Relaxed crystal structures

Na2Ca2Ta3O10 (I4/mmm), relaxed in r2SCAN+rVV10:
{"group": "I4/mmm", "cell": {"a": 3.942, "c": 28.279}, "sites": [["Na", "4e", 0, 0, 0.2886], ["Ca", "4e", 0, 0, 0.4231], ["Ta", "2a", 0, 0, 0], ["Ta", "4e", 0, 0, 0.1445], ["O", "4c", 0, 0.5, 0], ["O", "4e", 0, 0, 0.069], ["O", "4e", 0, 0, 0.2096], ["O", "8g", 0, 0.5, 0.1338]]}

TaO2 (P42/mnm), relaxed in HSE06:
{"group": "P4_2/mnm", "cell": {"a": 4.96, "c": 2.849}, "sites": [["Ta", "2a", 0, 0, 0], ["O", "4f", 0.2842, 0.2842, 0]]}

Na2Ta3O6 (P6322), relaxed in r2SCAN+rVV10:
{"group": "P6_322", "cell": {"a": 5.083, "c": 11.577}, "sites": [["Na", "2b", 0, 0, 0.25], ["Na", "2c", "1/3", "2/3", 0.25], ["Ta", "6g", 0.3419, 0, 0], ["O", "12i", 0.3264, 0.3296, 0.1082]]}

Ca3O2 (P-3m1), relaxed in r2SCAN+rVV10:
{"group": "P-3m1", "cell": {"a": 3.462, "c": 8.646}, "sites": [["Ca", "1a", 0, 0, 0], ["Ca", "2d", "1/3", "2/3", 0.6841], ["O", "2d", "1/3", "2/3", 0.1578]]}

Na3O (P-3m1), relaxed in r2SCAN+rVV10:
{"group": "P-3m1", "cell": {"a": 3.692, "c": 7.464}, "sites": [["O", "1a", 0, 0, 0], ["Na", "2d", "1/3", "2/3", 0.1139], ["Na", "1b", 0, 0, 0.5]]}

NaTa4O6 (P4/mmm), relaxed in r2SCAN+rVV10:
{"group": "P4/mmm", "cell": {"a": 4.12, "c": 8.094}, "sites": [["Na", "1d", 0.5, 0.5, 0.5], ["Ta", "2f", 0, 0.5, 0], ["Ta", "2g", 0, 0, 0.2572], ["O", "1c", 0.5, 0.5, 0], ["O", "4i", 0, 0.5, 0.2614], ["O", "1b", 0, 0, 0.5]]}

TaO2 (I41/amd), relaxed in r2SCAN+rVV10:
{"group": "I4_1/amd", "origin": 1, "cell": {"a": 4.004, "c": 8.706}, "sites": [["Ta", "4a", 0, 0, 0], ["O", "8e", 0, 0, 0.2462]]}

NaTa3O7 (I-4m2), relaxed in r2SCAN+rVV10:
{"group": "I-4m2", "cell": {"a": 3.978, "c": 16.586}, "sites": [["Na", "2c", 0, 0.5, 0.25], ["Ta", "2a", 0, 0, 0], ["Ta", "4f", 0, 0.5, 0.8673], ["O", "2d", 0, 0.5, 0.75], ["O", "4f", 0, 0.5, 0.9977], ["O", "4e", 0, 0, 0.1304], ["O", "4e", 0, 0, 0.3648]]}

TaO2 (C2221), relaxed in r2SCAN+rVV10:
{"group": "C222_1", "cell": {"a": 5.675, "b": 8.806, "c": 5.641}, "sites": [["Ta", "4a", 0.2465, 0, 0], ["Ta", "4b", 0, 0.7661, 0.25], ["O", "4b", 0, 0.0093, 0.25], ["O", "4b", 0, 0.5228, 0.25], ["O", "8c", 0.2361, 0.2586, 0.4976]]}

Ta7O15 (I-4m2), relaxed in r2SCAN+rVV10:
{"group": "I-4m2", "cell": {"a": 3.96, "c": 34.919}, "sites": [["Ta", "2a", 0, 0, 0], ["Ta", "4f", 0, 0.5, 0.9381], ["Ta", "4e", 0, 0, 0.3775], ["Ta", "4f", 0, 0.5, 0.1959], ["O", "2c", 0, 0.5, 0.25], ["O", "4f", 0, 0.5, 0.9997], ["O", "4e", 0, 0, 0.0618], ["O", "4e", 0, 0, 0.4371], ["O", "4f", 0, 0.5, 0.877], ["O", "4f", 0, 0.5, 0.1333], ["O", "4e", 0, 0, 0.317], ["O", "4e", 0, 0, 0.1947]]}

Ta5O11 (P-4m2), relaxed in r2SCAN+rVV10:
{"group": "P-4m2", "cell": {"a": 3.939, "c": 13.134}, "sites": [["Ta", "1a", 0, 0, 0], ["Ta", "2g", 0, 0.5, 0.8401], ["Ta", "2f", 0.5, 0.5, 0.3561], ["O", "1c", 0.5, 0.5, 0.5], ["O", "2g", 0, 0.5, 0.9995], ["O", "2e", 0, 0, 0.1627], ["O", "2f", 0.5, 0.5, 0.1887], ["O", "2g", 0, 0.5, 0.6789], ["O", "2g", 0, 0.5, 0.3526]]}

Na2Ca5O5 (I4/mmm), relaxed in r2SCAN:
{"group": "I4/mmm", "cell": {"a": 3.381, "c": 35.569}, "sites": [["O", "2a", 0, 0, 0], ["Ca", "2b", 0, 0, 0.5], ["Ca", "4e", 0, 0, 0.0675], ["O", "4e", 0, 0, 0.4323], ["O", "4e", 0, 0, 0.1342], ["Ca", "4e", 0, 0, 0.3656], ["Na", "4e", 0, 0, 0.2106]]}

Ca2TaO4 (Pbca), relaxed in r2SCAN+rVV10:
{"group": "Pbca", "cell": {"a": 5.592, "b": 5.616, "c": 11.777}, "sites": [["Ta", "4a", 0, 0, 0], ["Ca", "8c", 0.0126, 0.0502, 0.3486], ["O", "8c", 0.2079, 0.2903, 0.0283], ["O", "8c", 0.9153, 0.9673, 0.1682]]}
